Relaxed surfaces of CaY7Ag2Si6As4 (R3m)

Miller indices refer to the conventional cell with roughly a = 8.2 Å, c = 22.8 Å. A slab's termination, or an adsorbate's site, needn't be the most stable one. Unless it was free, the lattice is the bulk crystal's, which may come from another functional.

A (20-25) slab (8 Ag, 16 As, 4 Ca, 24 Si and 28 Y atoms), relaxed in r2SCAN with the first 40 atoms held:
80
Lattice="8.199 0 0 -4.0995 19.2423 0 0 0 24.5103" pbc="T T F"
Ag 0 17.708 10.449
Si 2.089 7.999 10.489
Si 6.11 7.999 10.489
Si 4.1 17.661 10.543
As 2.07 3.744 10.85
As 6.129 3.744 10.85
Y 0 5.727 10.788
Y 4.1 5.768 10.757
As 0 13.344 10.822
Y -2.049 15.349 10.789
Y 2.049 15.349 10.789
Ca 0 1.707 10.923
Y 4.1 1.725 10.927
Y -2.038 11.333 10.91
Y 2.038 11.333 10.91
As 4.1 13.328 10.864
Si 4.1 9.004 11.179
Si -2.088 18.666 11.231
Si 2.088 18.666 11.231
Ag 0 8.97 11.261
Ag 4.1 10.27 13.249
Si 2.011 0.561 13.289
Si 6.188 0.561 13.289
Si 0 10.224 13.342
As 4.1 5.906 13.621
Y 2.051 7.912 13.588
Y 6.148 7.912 13.588
As -2.07 15.549 13.649
As 2.07 15.549 13.649
Y 0 17.532 13.587
Y 4.1 17.573 13.556
Y 2.062 3.896 13.709
Y 6.137 3.896 13.709
As 0 5.891 13.663
Ca 0 13.512 13.722
Y 4.1 13.53 13.726
Si 0 1.566 13.979
Si -2.012 11.228 14.031
Si 2.012 11.228 14.031
Ag 4.1 1.532 14.061
Si 4.1 5.771 7.736
Si -1.991 15.432 7.663
Si 1.991 15.432 7.663
As 0 1.516 7.816
Ag 0 5.855 7.793
As 4.1 1.478 8.002
As -2.022 11.219 7.963
As 2.022 11.219 7.963
Y 4.1 13.215 8.005
Y 0 13.265 8.003
Y 2.099 3.526 8.076
Y 6.1 3.526 8.076
Ca 4.1 9.181 8.1
Y 0 9.254 8.245
Si 0 16.396 8.35
Y -2.075 18.761 8.286
Y 2.075 18.761 8.286
Si 2.133 6.85 8.377
Si 6.066 6.85 8.377
Ag 4.1 16.366 8.468
Ag 0 2.863 16.033
Si -1.97 12.372 16.139
Si 1.97 12.372 16.139
Y 2.036 0.485 16.221
Y 6.163 0.485 16.221
Si 4.1 2.849 16.167
Y 0 10.108 16.246
Y 4.1 10.034 16.255
Y -2.009 15.708 16.43
Y 2.009 15.708 16.43
Y 0 6.049 16.507
As 2.012 8.118 16.536
As 6.187 8.118 16.536
As 0 17.74 16.533
Ca 4.1 6.032 16.597
As 4.1 17.716 16.593
Ag 4.1 13.394 16.724
Si 0 13.413 16.828
Si 2.096 3.759 16.851
Si 6.103 3.759 16.851

A (10-14) slab (6 Ag, 12 As, 3 Ca, 18 Si and 21 Y atoms), relaxed in r2SCAN with the first 24 atoms held:
60
Lattice="8.199 0 0 0 12.132 0 0 0 28.3331" pbc="T T F"
Ca 0 1.354 11.803
Y 4.1 1.372 11.802
Ag 4.1 10.223 12.09
Si 0 10.199 12.192
Si 2.012 11.335 12.63
Si 6.188 11.335 12.63
Y 2.051 8.006 12.965
Y 6.148 8.006 12.965
As 0 6.057 13.504
As 4.1 6.062 13.46
Y 2.062 4.126 14.009
Y 6.137 4.126 14.009
Si 2.011 0.785 14.369
Si 6.188 0.785 14.369
Si 0 1.922 14.809
Ag 4.1 1.908 14.896
Y 0 10.808 15.144
Y 4.1 10.775 15.184
As 2.029 8.86 15.702
As 6.17 8.86 15.702
Y 0 6.913 16.242
Ca 4.1 6.895 16.243
Ag 0 3.632 16.53
Si 4.1 3.608 16.632
Si 4.1 4.499 7.723
Ag 0 4.908 7.767
Si 2.227 5.646 8.276
Si 5.972 5.646 8.276
Y 2.119 2.528 8.653
Y 6.08 2.528 8.653
As 0 0.539 8.819
As 4.1 0.514 9.006
Y 2.03 10.822 9.718
Y 6.169 10.822 9.718
Si 2.1 7.45 9.759
Si 6.099 7.45 9.759
Si 4.1 8.539 10.284
Ag 0 8.493 10.408
Y 0 5.247 10.749
Y 4.1 5.323 10.705
As 2.066 3.327 11.308
As 6.133 3.327 11.308
Si 2.093 4.765 17.097
Si 6.106 4.765 17.097
Y 2.023 1.448 17.387
Y 6.176 1.448 17.387
As 0 11.545 17.975
As 4.1 11.591 18.003
Y 2.084 9.581 18.374
Y 6.115 9.581 18.374
Si 2.102 6.374 18.887
Si 6.098 6.374 18.887
Ag 0 7.542 19.319
Si 4.1 7.526 19.305
Y 0 4.217 19.441
Y 4.1 4.285 19.433
As 2.068 2.39 20.297
As 6.131 2.39 20.297
Y 4.1 0.64 20.482
Ca 0 0.477 20.58

A (10-11) slab (4 Ag, 8 As, 2 Ca, 12 Si and 14 Y atoms), relaxed in r2SCAN with the first 16 atoms held:
40
Lattice="8.199 0 0 -4.0995 7.9471 0 0 0 28.3435" pbc="T T F"
Si 0 0.858 12.045
Ag 4.1 0.798 12.11
Y 2.062 3.133 12.614
Y 6.137 3.133 12.614
As 4.1 5.046 13.24
As 0 5.017 13.273
Y -2.051 6.934 13.915
Y 2.051 6.934 13.915
Ag 0 1.314 14.428
Si 4.1 1.238 14.499
Si 2.088 1.935 15.497
Si 6.111 1.935 15.497
Y 0 4.197 16.023
Ca 4.1 4.181 16.013
As -2.029 6.114 16.662
As 2.029 6.114 16.662
Si 4.1 7.319 7.472
Ag 0 7.406 7.832
Si -2.22 7.713 8.711
Si 2.22 7.713 8.711
Ca 0 2.099 9.254
Y 4.1 2.07 9.395
As 2.087 3.968 9.837
As 6.112 3.968 9.837
Y 4.1 5.91 10.445
Y 0 5.825 10.484
Si 2.012 0.195 11.019
Si 6.187 0.195 11.019
Y 0 0.081 17.287
Y 4.1 0.131 17.27
Si 2.069 2.344 17.824
Si 6.13 2.344 17.824
Si 4.1 2.923 19.011
Ag 0 2.93 19.085
Y -2.071 5.209 19.294
Y 2.071 5.209 19.294
As 4.1 7.071 20.13
As 0 7.026 20.159
Y 2.083 1.009 20.321
Y 6.116 1.009 20.321

A (11-26) slab (8 Ag, 16 As, 4 Ca, 24 Si and 28 Y atoms), relaxed in r2SCAN with the first 36 atoms held:
80
Lattice="12.132 0 0 -5.541 13.0755 0 0 0 25.4506" pbc="T T F"
Si -2.656 9.206 10.492
Ag 0.19 2.651 10.561
As 2.616 11.391 10.624
As 5.419 4.842 10.651
Ag -1.533 7.062 10.706
Si 1.303 0.504 10.762
Y 3.472 2.749 10.832
Y 0.685 9.28 10.848
Y 4.565 9.645 11.827
Y 7.367 3.122 11.864
Si 9.476 5.276 11.911
Si 6.758 11.836 11.858
As 5.419 1.024 12.03
As 2.621 7.55 12.057
Si 7.894 9.796 12.128
Si 10.612 3.236 12.18
Y 0.685 5.447 12.232
Ca -2.087 11.968 12.223
Y 4.565 5.791 13.218
Y 1.793 12.328 13.22
Si 9.476 1.494 13.276
Ag 6.781 8.015 13.345
As 2.616 3.679 13.408
As -0.122 10.205 13.436
Si 7.894 5.868 13.547
Ag 5.058 12.426 13.49
Y 0.685 1.568 13.633
Y -2.069 8.113 13.616
Y 4.565 1.933 14.611
Si 6.758 4.125 14.642
Y 1.826 8.486 14.649
Si 3.935 10.64 14.695
As -0.122 6.388 14.814
As -2.92 12.914 14.841
Si 7.894 2.084 14.913
Si 5.071 8.6 14.965
Si 3.063 3.981 7.676
As 8.282 6.025 7.781
Si 1.336 8.17 7.824
As 5.434 12.532 7.763
Y 0.811 1.43 7.874
Y -1.874 8.029 7.863
Ag 3.998 1.763 8.013
Ag 0.357 10.397 7.963
Y 3.524 10.378 8.14
Y 6.236 4.038 8.156
Si 1.186 4.309 9.034
As 8.102 2.172 9.125
Si 0.258 6.503 9.062
Si -1.692 10.867 9.148
Si -2.67 12.953 9.074
Y 10.024 4.31 9.19
As 5.422 8.731 9.199
Y 7.281 10.876 9.205
Ca 3.413 6.597 9.312
Y 6.168 0.103 9.51
Y 10.083 0.44 10.349
Y 7.345 6.996 10.366
Ca 10.035 4.247 15.114
Y 7.262 10.806 15.127
Y -0.931 11.144 16.049
Y 1.793 4.572 16.082
Ag 4.938 4.735 16.2
Si 3.987 6.954 16.243
As -2.895 9.038 16.241
Ag 6.86 0.343 16.28
Y 10.122 0.361 16.296
As -0.11 2.492 16.281
Y 7.356 6.893 16.251
Si 2.262 11.182 16.296
Y 1.8 0.767 17.348
Y -1.016 7.261 17.289
Si 4.791 0.782 17.528
Si 3.891 2.894 17.504
Y 7.089 3.201 17.509
Si 2.077 7.347 17.531
Si 1.16 9.464 17.466
Ca 4.388 9.723 17.725
As 6.398 11.815 17.657
As 8.998 5.271 17.789
